Relaxed structures from a DFT study of H2O2 adsorbed on hydroxylated α-Al2O3(0001), with 15.3 bridging OH per nm²

They can include metastable forms and reference structures, such as a clean host or a free molecule. Learned potentials proposed many of the starting structures, and made any amorphous part.

A slab (Al49H23O86), relaxed in r2SCAN+rVV10 with the first 35 atoms held:
158
Lattice="12.5758 0 0 -6.2879 10.891 0 0 0 24" pbc="T T F"
Al 0.001 0 5
Al 8.085 1.556 5
Al 3.594 3.112 5
Al -0.897 4.668 5
Al 7.187 6.224 5
Al 2.696 7.78 5
Al -1.796 9.335 5
O 11.002 0.59 5.137
O 1.299 1.069 5.137
O 3.871 1.453 5.137
O 6.511 2.146 5.137
O 9.383 2.625 5.137
O -0.621 3.009 5.137
O 2.019 3.702 5.137
O 4.892 4.181 5.137
O 7.464 4.565 5.137
O -2.472 5.258 5.137
O 0.401 5.737 5.137
O 2.972 6.121 5.137
O 5.612 6.814 5.137
O -4.091 7.293 5.137
O -1.519 7.677 5.137
O 1.121 8.369 5.137
O 3.994 8.848 5.137
O 6.565 9.233 5.137
O -3.37 9.925 5.137
O -0.498 10.404 5.137
O 2.074 10.789 5.137
Al 5.391 1.038 6.002
Al 0.899 2.594 6.002
Al 8.984 4.149 6.002
Al 4.492 5.705 6.002
Al 0.001 7.261 6.002
Al -4.49 8.817 6.002
Al 3.594 10.373 6.002
Al 2.695 0.52 6.281
Al 10.78 2.075 6.281
Al 6.289 3.631 6.282
Al 1.797 5.187 6.281
Al -2.694 6.742 6.281
Al 5.391 8.299 6.281
Al 0.9 9.854 6.28
O 4.275 0.066 7.281
O 6.788 0.559 7.279
O 9.597 0.933 7.278
O -0.217 1.621 7.279
O 2.298 2.115 7.277
O 5.105 2.488 7.281
O 7.868 3.177 7.281
O 10.381 3.671 7.278
O 0.614 4.045 7.277
O 3.378 4.733 7.279
O 5.891 5.226 7.279
O 8.7 5.601 7.279
O -1.114 6.289 7.281
O 1.399 6.783 7.278
O 4.209 7.156 7.279
O 6.971 7.845 7.281
O -3.092 8.34 7.279
O -0.283 8.713 7.279
O 2.479 9.4 7.28
O 4.992 9.894 7.277
O -4.773 10.268 7.28
Al -1.795 9.335 8.144
Al 8.086 1.555 8.151
Al 3.592 3.112 8.152
Al -0.897 4.666 8.151
Al 7.188 6.223 8.152
Al 2.698 7.778 8.151
Al -6.287 10.89 8.152
Al 5.386 1.04 8.611
Al 0.896 2.595 8.611
Al 8.98 4.15 8.612
Al 4.49 5.704 8.612
Al 0.001 7.26 8.61
Al -4.493 8.821 8.615
Al 3.592 10.373 8.611
O 8.361 0.121 9.463
O 11.184 0.477 9.466
O 1.108 0.962 9.461
O 3.867 1.67 9.469
O 6.694 2.033 9.47
O 9.196 2.52 9.466
O -0.624 3.234 9.461
O 2.205 3.594 9.459
O 4.706 4.074 9.467
O 7.463 4.79 9.466
O -2.29 5.147 9.469
O 0.214 5.632 9.466
O 2.971 6.343 9.463
O 5.797 6.701 9.468
O 8.301 7.191 9.468
O -1.521 7.899 9.461
O 1.306 8.257 9.466
O 3.807 8.743 9.466
O 6.561 9.455 9.461
O -3.182 9.817 9.477
O -0.682 10.3 9.468
Al 2.679 0.525 10.395
Al 10.782 2.073 10.386
Al 6.29 3.629 10.389
Al 1.798 5.183 10.386
Al -2.695 6.74 10.388
Al 5.391 8.297 10.388
Al 0.908 9.853 10.384
Al 12.553 0.018 10.726
Al 8.065 1.578 10.723
Al 3.569 3.128 10.725
Al -0.921 4.687 10.723
Al 7.164 6.245 10.724
Al 2.675 7.797 10.722
Al -1.803 9.341 10.704
O 6.941 0.442 11.613
H 4.845 0.622 11.639
O 9.605 1.099 11.567
O -0.425 1.543 11.621
O 2.435 2.003 11.581
H 0.334 2.15 11.641
O 5.114 2.648 11.568
O 7.663 3.098 11.63
O -2.047 3.556 11.609
O 0.621 4.214 11.565
O 3.17 4.65 11.629
O 6.04 5.109 11.612
O 8.706 5.777 11.572
O -1.321 6.212 11.626
O 1.549 6.666 11.609
H -0.562 6.82 11.645
O 4.216 7.32 11.567
O 6.762 7.766 11.627
O -2.929 8.237 11.622
O -0.267 8.875 11.56
O 2.276 9.321 11.627
O 5.139 9.777 11.61
H 3.033 9.931 11.648
O -4.769 10.441 11.566
O -2.184 10.876 11.633
H 8.419 3.709 11.652
H 3.923 5.266 11.65
H 7.51 8.386 11.654
H 7.348 0.148 12.432
H -1.652 3.27 12.436
H 6.437 4.825 12.438
H 1.941 6.379 12.437
H -2.527 7.929 12.439
H 5.527 9.502 12.444
H 9.781 1.349 12.473
H 2.658 1.83 12.503
H 5.261 2.911 12.476
H 0.791 4.456 12.475
H 8.866 6.038 12.478
H 4.388 7.574 12.473
H -0.085 9.103 12.471
H -4.62 10.613 12.502
H -2.735 10.681 13.097
O -3.211 10.647 13.991
O 3.02 1.177 14.296
H 3.768 1.271 14.898

A slab (Al49H23O86), relaxed in r2SCAN+rVV10 with the first 35 atoms held:
158
Lattice="12.5758 0 0 -6.2879 10.891 0 0 0 24" pbc="T T F"
Al 0.001 0 5
Al 8.085 1.556 5
Al 3.594 3.112 5
Al -0.897 4.668 5
Al 7.187 6.224 5
Al 2.696 7.78 5
Al -1.796 9.335 5
O 11.002 0.59 5.137
O 1.299 1.069 5.137
O 3.871 1.453 5.137
O 6.511 2.146 5.137
O 9.383 2.625 5.137
O -0.621 3.009 5.137
O 2.019 3.702 5.137
O 4.892 4.181 5.137
O 7.464 4.565 5.137
O -2.472 5.258 5.137
O 0.401 5.737 5.137
O 2.972 6.121 5.137
O 5.612 6.814 5.137
O -4.091 7.293 5.137
O -1.519 7.677 5.137
O 1.121 8.369 5.137
O 3.994 8.848 5.137
O 6.565 9.233 5.137
O -3.37 9.925 5.137
O -0.498 10.404 5.137
O 2.074 10.789 5.137
Al 5.391 1.038 6.002
Al 0.899 2.594 6.002
Al 8.984 4.149 6.002
Al 4.492 5.705 6.002
Al 0.001 7.261 6.002
Al -4.49 8.817 6.002
Al 3.594 10.373 6.002
Al 2.697 0.519 6.28
Al 10.779 2.075 6.28
Al 6.289 3.631 6.281
Al 1.797 5.187 6.282
Al -2.694 6.742 6.28
Al 5.39 8.298 6.281
Al 0.899 9.854 6.281
O 4.276 0.065 7.28
O 6.789 0.559 7.277
O 9.599 0.932 7.28
O -0.216 1.621 7.28
O 2.297 2.115 7.278
O 5.106 2.489 7.278
O 7.868 3.177 7.28
O 10.382 3.67 7.277
O 0.614 4.044 7.28
O 3.377 4.733 7.281
O 5.89 5.227 7.278
O 8.698 5.601 7.277
O -1.113 6.289 7.279
O 1.399 6.782 7.279
O 4.208 7.157 7.28
O 6.97 7.845 7.28
O -3.092 8.339 7.278
O -0.282 8.712 7.279
O 2.48 9.4 7.28
O 4.992 9.895 7.279
O -4.774 10.268 7.279
Al 0.002 0 8.144
Al 8.085 1.554 8.152
Al 3.595 3.111 8.151
Al -0.899 4.667 8.153
Al 7.187 6.222 8.15
Al 2.696 7.778 8.152
Al -1.793 9.333 8.151
Al 5.388 1.038 8.611
Al 0.896 2.596 8.611
Al 8.98 4.151 8.61
Al 4.488 5.706 8.613
Al -0.001 7.259 8.613
Al -4.491 8.816 8.61
Al 3.591 10.376 8.614
O 8.358 0.119 9.461
O 11.19 0.481 9.475
O 1.114 0.964 9.467
O 3.87 1.677 9.463
O 6.693 2.033 9.468
O 9.191 2.518 9.46
O -0.626 3.225 9.465
O 2.203 3.589 9.468
O 4.706 4.076 9.466
O 7.462 4.789 9.463
O -2.288 5.149 9.46
O 0.213 5.628 9.468
O 2.971 6.345 9.466
O 5.795 6.702 9.468
O 8.298 7.188 9.465
O -1.52 7.899 9.463
O 1.305 8.256 9.468
O 3.809 8.746 9.469
O 6.563 9.454 9.461
O -3.185 9.813 9.466
O -0.684 10.299 9.466
Al 2.704 0.518 10.386
Al 10.764 2.081 10.389
Al 6.29 3.628 10.387
Al 1.797 5.184 10.394
Al -2.692 6.739 10.385
Al 5.389 8.296 10.389
Al 0.9 9.852 10.387
Al 12.569 0.004 10.703
Al 8.063 1.573 10.726
Al 3.573 3.133 10.722
Al -0.923 4.683 10.726
Al 7.163 6.244 10.721
Al 2.671 7.798 10.725
Al -1.816 9.354 10.722
O 6.938 0.442 11.612
O 9.607 1.103 11.564
O -0.386 1.54 11.63
O 2.445 2 11.607
H 0.358 2.174 11.634
O 5.113 2.655 11.568
O 7.663 3.099 11.626
O 10.52 3.556 11.581
H 8.423 3.707 11.636
O 0.621 4.202 11.563
O 3.171 4.652 11.629
O 6.039 5.112 11.609
O 8.703 5.771 11.57
O -1.323 6.206 11.628
O 1.545 6.666 11.609
O 4.215 7.331 11.572
O 6.764 7.767 11.626
O -2.941 8.222 11.611
H 7.521 8.377 11.644
O -0.276 8.877 11.567
O 2.271 9.321 11.627
O 5.155 9.792 11.622
O -4.76 10.43 11.561
O -2.217 10.877 11.627
H 4.825 0.599 11.652
H 3.924 5.267 11.653
H -0.567 6.817 11.651
H 3.021 9.939 11.651
H 7.332 0.158 12.44
H 2.827 1.721 12.442
H 6.436 4.825 12.434
H 1.92 6.379 12.444
H -2.539 7.935 12.434
H 5.559 9.484 12.438
H 9.771 1.283 12.495
H 5.278 2.913 12.474
H -1.812 3.378 12.499
H 0.769 4.405 12.486
H 8.864 6.05 12.471
H 4.374 7.589 12.479
H -0.106 9.132 12.473
H -4.58 10.659 12.473
H 11.644 1.376 13.086
O 11.168 1.378 13.984
O -1.301 2.812 14.265
H 10.509 2.916 14.842

A slab (Al49H23O86), relaxed in r2SCAN+rVV10 with the first 35 atoms held:
158
Lattice="12.5758 0 0 -6.2879 10.891 0 0 0 24" pbc="T T F"
Al 0.001 0 5
Al 8.085 1.556 5
Al 3.594 3.112 5
Al -0.897 4.668 5
Al 7.187 6.224 5
Al 2.696 7.78 5
Al -1.796 9.335 5
O 11.002 0.59 5.137
O 1.299 1.069 5.137
O 3.871 1.453 5.137
O 6.511 2.146 5.137
O 9.383 2.625 5.137
O -0.621 3.009 5.137
O 2.019 3.702 5.137
O 4.892 4.181 5.137
O 7.464 4.565 5.137
O -2.472 5.258 5.137
O 0.401 5.737 5.137
O 2.972 6.121 5.137
O 5.612 6.814 5.137
O -4.091 7.293 5.137
O -1.519 7.677 5.137
O 1.121 8.369 5.137
O 3.994 8.848 5.137
O 6.565 9.233 5.137
O -3.37 9.925 5.137
O -0.498 10.404 5.137
O 2.074 10.789 5.137
Al 5.391 1.038 6.002
Al 0.899 2.594 6.002
Al 8.984 4.149 6.002
Al 4.492 5.705 6.002
Al 0.001 7.261 6.002
Al -4.49 8.817 6.002
Al 3.594 10.373 6.002
Al 2.696 0.519 6.281
Al 10.781 2.075 6.28
Al 6.288 3.632 6.281
Al 1.797 5.187 6.281
Al -2.694 6.743 6.282
Al 5.391 8.298 6.281
Al 0.899 9.854 6.28
O 4.276 0.066 7.281
O 6.789 0.56 7.279
O 9.598 0.933 7.278
O -0.216 1.621 7.28
O 2.298 2.115 7.277
O 5.107 2.488 7.279
O 7.868 3.177 7.28
O 10.381 3.67 7.278
O 0.614 4.045 7.278
O 3.376 4.734 7.278
O 5.891 5.227 7.278
O 8.698 5.6 7.281
O -1.115 6.289 7.281
O 1.399 6.783 7.278
O 4.208 7.157 7.278
O 6.971 7.845 7.281
O -3.092 8.338 7.279
O -0.283 8.713 7.279
O 2.479 9.401 7.28
O 4.993 9.894 7.278
O -4.774 10.268 7.279
Al 8.086 1.555 8.143
Al 3.594 3.111 8.15
Al -0.897 4.667 8.151
Al 7.186 6.223 8.155
Al 2.696 7.778 8.151
Al -1.795 9.334 8.152
Al -6.285 10.889 8.151
Al 5.387 1.039 8.614
Al 0.897 2.593 8.611
Al 8.98 4.152 8.61
Al 4.489 5.707 8.611
Al -0.002 7.262 8.612
Al -4.493 8.816 8.613
Al 3.593 10.372 8.61
O 8.358 0.12 9.459
O 11.188 0.477 9.466
O 1.113 0.964 9.466
O 3.869 1.676 9.464
O 6.695 2.039 9.474
O 9.198 2.519 9.466
O -0.622 3.232 9.463
O 2.202 3.589 9.465
O 4.7 4.073 9.457
O 7.46 4.782 9.469
O -2.288 5.145 9.468
O 0.214 5.632 9.465
O 2.97 6.345 9.462
O 5.797 6.703 9.464
O 8.298 7.185 9.469
O -1.52 7.9 9.465
O 1.304 8.258 9.468
O 3.807 8.744 9.466
O 6.565 9.455 9.464
O -3.186 9.812 9.469
O -0.683 10.3 9.467
Al 2.697 0.517 10.39
Al 10.788 2.073 10.385
Al 6.272 3.635 10.389
Al 1.798 5.184 10.386
Al -2.693 6.741 10.388
Al 5.392 8.295 10.387
Al 0.898 9.852 10.393
Al 12.556 0.018 10.722
Al 8.075 1.562 10.702
Al 3.57 3.13 10.721
Al -0.918 4.688 10.722
Al 7.164 6.238 10.731
Al 2.672 7.8 10.721
Al -1.819 9.357 10.725
O 6.939 0.459 11.602
O 9.611 1.095 11.56
O -0.422 1.541 11.627
O 2.446 1.999 11.611
O 5.111 2.672 11.583
O 7.701 3.103 11.624
O -2.047 3.555 11.606
H 8.445 3.735 11.608
O 0.622 4.21 11.566
O 3.169 4.655 11.621
O 6.027 5.111 11.581
H 3.924 5.268 11.636
O 8.71 5.758 11.566
O -1.32 6.208 11.629
O 1.546 6.667 11.608
O 4.212 7.327 11.571
O 6.763 7.761 11.633
O -2.944 8.221 11.61
O -0.278 8.885 11.572
O 2.269 9.322 11.626
O 5.144 9.778 11.612
H 3.021 9.938 11.65
O -4.768 10.433 11.569
O -2.22 10.878 11.628
H 4.818 0.605 11.661
H 0.332 2.155 11.652
H -0.566 6.821 11.651
H 7.518 8.375 11.653
H 2.841 1.723 12.441
H -1.666 3.273 12.441
H 1.941 6.381 12.435
H -2.554 7.938 12.44
H 5.545 9.492 12.436
H 7.276 0.201 12.463
H 9.802 1.302 12.473
H 5.199 2.962 12.495
H 0.794 4.46 12.473
H 6.226 4.86 12.49
H 8.878 5.994 12.477
H 4.368 7.603 12.473
H -0.108 9.134 12.48
H -4.597 10.693 12.474
H 7.424 2.838 13.164
O 7.172 2.725 14.134
O 6.127 3.741 14.2
H 6.422 4.248 14.966

A slab (Al49H23O86), relaxed in r2SCAN+rVV10 with the first 35 atoms held:
158
Lattice="12.5758 0 0 -6.2879 10.891 0 0 0 24" pbc="T T F"
Al 0.001 0 5
Al 8.085 1.556 5
Al 3.594 3.112 5
Al -0.897 4.668 5
Al 7.187 6.224 5
Al 2.696 7.78 5
Al -1.796 9.335 5
O 11.002 0.59 5.137
O 1.299 1.069 5.137
O 3.871 1.453 5.137
O 6.511 2.146 5.137
O 9.383 2.625 5.137
O -0.621 3.009 5.137
O 2.019 3.702 5.137
O 4.892 4.181 5.137
O 7.464 4.565 5.137
O -2.472 5.258 5.137
O 0.401 5.737 5.137
O 2.972 6.121 5.137
O 5.612 6.814 5.137
O -4.091 7.293 5.137
O -1.519 7.677 5.137
O 1.121 8.369 5.137
O 3.994 8.848 5.137
O 6.565 9.233 5.137
O -3.37 9.925 5.137
O -0.498 10.404 5.137
O 2.074 10.789 5.137
Al 5.391 1.038 6.002
Al 0.899 2.594 6.002
Al 8.984 4.149 6.002
Al 4.492 5.705 6.002
Al 0.001 7.261 6.002
Al -4.49 8.817 6.002
Al 3.594 10.373 6.002
Al 2.695 0.52 6.281
Al 10.78 2.075 6.28
Al 6.289 3.631 6.282
Al 1.798 5.187 6.281
Al -2.694 6.742 6.281
Al 5.391 8.298 6.282
Al 0.9 9.854 6.28
O 4.275 0.066 7.281
O 6.788 0.559 7.278
O 9.597 0.933 7.278
O -0.217 1.622 7.279
O 2.298 2.115 7.278
O 5.105 2.488 7.281
O 7.868 3.177 7.281
O 10.381 3.671 7.278
O 0.614 4.045 7.278
O 3.378 4.733 7.281
O 5.891 5.226 7.279
O 8.699 5.601 7.279
O -1.114 6.289 7.28
O 1.399 6.783 7.278
O 4.209 7.156 7.279
O 6.971 7.845 7.281
O -3.092 8.339 7.279
O -0.283 8.713 7.278
O 2.479 9.4 7.28
O 4.992 9.894 7.278
O -4.774 10.267 7.279
Al 0.001 0 8.15
Al -1.795 9.335 8.144
Al 8.086 1.555 8.151
Al 3.593 3.111 8.155
Al -0.897 4.667 8.151
Al 7.188 6.223 8.153
Al 2.698 7.777 8.151
Al 5.387 1.04 8.61
Al 0.896 2.595 8.611
Al 8.98 4.151 8.612
Al 4.49 5.704 8.613
Al 0 7.26 8.61
Al -4.494 8.819 8.614
Al 3.592 10.373 8.611
O 8.361 0.121 9.463
O 11.184 0.477 9.466
O 1.107 0.962 9.457
O 3.867 1.671 9.469
O 6.694 2.033 9.468
O 9.197 2.52 9.465
O -0.623 3.234 9.462
O 2.204 3.592 9.464
O 4.705 4.074 9.469
O 7.462 4.789 9.465
O -2.289 5.146 9.468
O 0.214 5.633 9.466
O 2.971 6.343 9.465
O 5.797 6.701 9.469
O 8.3 7.189 9.467
O -1.523 7.899 9.46
O 1.306 8.257 9.466
O 3.808 8.743 9.466
O 6.564 9.455 9.464
O -3.186 9.819 9.475
O -0.683 10.298 9.466
Al 2.679 0.523 10.389
Al 10.781 2.073 10.386
Al 6.29 3.629 10.388
Al 1.798 5.183 10.387
Al -2.695 6.74 10.393
Al 5.392 8.297 10.39
Al 0.907 9.853 10.385
Al 12.553 0.018 10.721
Al 8.065 1.577 10.722
Al 3.57 3.127 10.731
Al -0.922 4.689 10.721
Al 7.164 6.245 10.725
Al 2.675 7.798 10.722
Al -1.806 9.341 10.703
O 6.936 0.444 11.606
H 4.852 0.623 11.61
O 9.604 1.098 11.566
O -0.424 1.544 11.621
O 2.433 1.999 11.58
H 0.332 2.156 11.636
O 5.116 2.647 11.566
O 7.662 3.097 11.629
O -2.047 3.556 11.608
O 0.619 4.215 11.57
O 3.17 4.65 11.633
O 6.039 5.109 11.61
O 8.705 5.773 11.572
O -1.324 6.21 11.626
O 1.551 6.666 11.612
H -0.572 6.826 11.65
O 4.215 7.322 11.569
O 6.762 7.766 11.628
O -2.942 8.238 11.603
O -0.271 8.874 11.56
O 2.273 9.32 11.627
O 5.141 9.779 11.611
O -4.771 10.452 11.584
O -2.181 10.882 11.625
H 8.417 3.71 11.652
H 3.924 5.264 11.653
H 7.513 8.384 11.662
H 3.027 9.934 11.652
H 7.317 0.161 12.441
H -1.653 3.27 12.435
H 6.43 4.826 12.44
H 1.951 6.38 12.436
H 5.535 9.502 12.442
H 9.777 1.347 12.473
H 2.632 1.751 12.49
H 5.284 2.885 12.477
H 0.775 4.49 12.473
H 8.874 6.022 12.48
H 4.385 7.582 12.474
H -2.602 7.978 12.462
H -0.08 9.083 12.474
H -4.682 10.743 12.495
H -2.469 10.621 13.165
O -2.725 10.514 14.134
O 2.55 0.669 14.205
H 2.879 1.184 14.952

A slab (Al49H23O86), relaxed in r2SCAN+rVV10 with the first 35 atoms held:
158
Lattice="12.5758 0 0 -6.2879 10.891 0 0 0 24" pbc="T T F"
Al 0.001 0 5
Al 8.085 1.556 5
Al 3.594 3.112 5
Al -0.897 4.668 5
Al 7.187 6.224 5
Al 2.696 7.78 5
Al -1.796 9.335 5
O 11.002 0.59 5.137
O 1.299 1.069 5.137
O 3.871 1.453 5.137
O 6.511 2.146 5.137
O 9.383 2.625 5.137
O -0.621 3.009 5.137
O 2.019 3.702 5.137
O 4.892 4.181 5.137
O 7.464 4.565 5.137
O -2.472 5.258 5.137
O 0.401 5.737 5.137
O 2.972 6.121 5.137
O 5.612 6.814 5.137
O -4.091 7.293 5.137
O -1.519 7.677 5.137
O 1.121 8.369 5.137
O 3.994 8.848 5.137
O 6.565 9.233 5.137
O -3.37 9.925 5.137
O -0.498 10.404 5.137
O 2.074 10.789 5.137
Al 5.391 1.038 6.002
Al 0.899 2.594 6.002
Al 8.984 4.149 6.002
Al 4.492 5.705 6.002
Al 0.001 7.261 6.002
Al -4.49 8.817 6.002
Al 3.594 10.373 6.002
Al 2.695 0.52 6.28
Al 10.78 2.075 6.281
Al 6.289 3.631 6.282
Al 1.798 5.187 6.281
Al -2.694 6.742 6.281
Al 5.391 8.298 6.282
Al 0.9 9.854 6.28
O 4.275 0.065 7.28
O 6.788 0.559 7.278
O 9.597 0.933 7.279
O -0.217 1.621 7.28
O 2.297 2.115 7.277
O 5.105 2.488 7.28
O 7.868 3.177 7.281
O 10.381 3.671 7.278
O 0.614 4.045 7.277
O 3.378 4.733 7.28
O 5.891 5.226 7.279
O 8.699 5.601 7.28
O -1.114 6.289 7.28
O 1.399 6.783 7.278
O 4.209 7.156 7.279
O 6.971 7.845 7.281
O -3.092 8.339 7.279
O -0.283 8.712 7.279
O 2.479 9.4 7.28
O 4.992 9.895 7.278
O -4.773 10.268 7.28
Al -1.795 9.335 8.144
Al 8.086 1.555 8.151
Al 3.593 3.111 8.153
Al -0.897 4.666 8.15
Al 7.187 6.222 8.153
Al 2.698 7.777 8.151
Al -6.287 10.89 8.152
Al 5.387 1.04 8.611
Al 0.895 2.595 8.611
Al 8.979 4.15 8.613
Al 4.49 5.703 8.613
Al 0.001 7.26 8.61
Al -4.494 8.82 8.614
Al 3.592 10.373 8.611
O 8.361 0.121 9.463
O 11.185 0.477 9.468
O 1.107 0.962 9.461
O 3.866 1.669 9.466
O 6.694 2.033 9.468
O 9.197 2.52 9.466
O -0.623 3.233 9.463
O 2.204 3.593 9.46
O 4.705 4.072 9.468
O 7.462 4.789 9.466
O -2.29 5.146 9.468
O 0.214 5.632 9.465
O 2.971 6.343 9.463
O 5.797 6.7 9.468
O 8.3 7.19 9.469
O -1.521 7.898 9.461
O 1.306 8.257 9.466
O 3.808 8.743 9.466
O 6.561 9.455 9.461
O -3.182 9.816 9.475
O -0.682 10.299 9.467
Al 2.68 0.525 10.389
Al 10.781 2.072 10.387
Al 6.288 3.628 10.394
Al 1.799 5.183 10.385
Al -2.696 6.74 10.389
Al 5.391 8.296 10.387
Al 0.908 9.853 10.386
Al 12.554 0.018 10.726
Al 8.064 1.577 10.723
Al 3.569 3.127 10.726
Al -0.921 4.688 10.721
Al 7.163 6.242 10.725
Al 2.675 7.798 10.722
Al -1.803 9.339 10.703
O 6.936 0.444 11.607
H 4.849 0.618 11.635
O 9.604 1.099 11.568
O -0.422 1.543 11.626
O 2.437 1.999 11.582
H 0.338 2.152 11.637
O 5.113 2.646 11.563
O 7.662 3.096 11.629
O -2.046 3.556 11.609
O 0.619 4.215 11.57
O 3.168 4.65 11.629
O 6.036 5.11 11.609
O 8.706 5.775 11.572
O -1.321 6.211 11.626
O 1.55 6.666 11.611
H -0.564 6.822 11.645
O 4.215 7.322 11.567
O 6.762 7.765 11.628
O -2.929 8.236 11.623
O -0.268 8.874 11.561
O 2.275 9.32 11.627
O 5.142 9.777 11.612
O -4.766 10.439 11.565
O -2.182 10.876 11.63
H 8.416 3.711 11.653
H 3.925 5.261 11.651
H 7.512 8.383 11.652
H 3.029 9.934 11.652
H 7.318 0.165 12.442
H -1.649 3.269 12.435
H 6.411 4.823 12.444
H 1.953 6.379 12.434
H -2.525 7.928 12.438
H 5.536 9.493 12.44
H 9.77 1.357 12.474
H 2.683 1.822 12.499
H 5.26 2.849 12.486
H 0.779 4.493 12.471
H 8.866 6.033 12.479
H 4.386 7.577 12.473
H -0.088 9.102 12.473
H -4.603 10.623 12.496
H -2.728 10.713 13.085
O -3.201 10.719 13.984
O 3.218 1.258 14.271
H 2.459 1.371 14.857
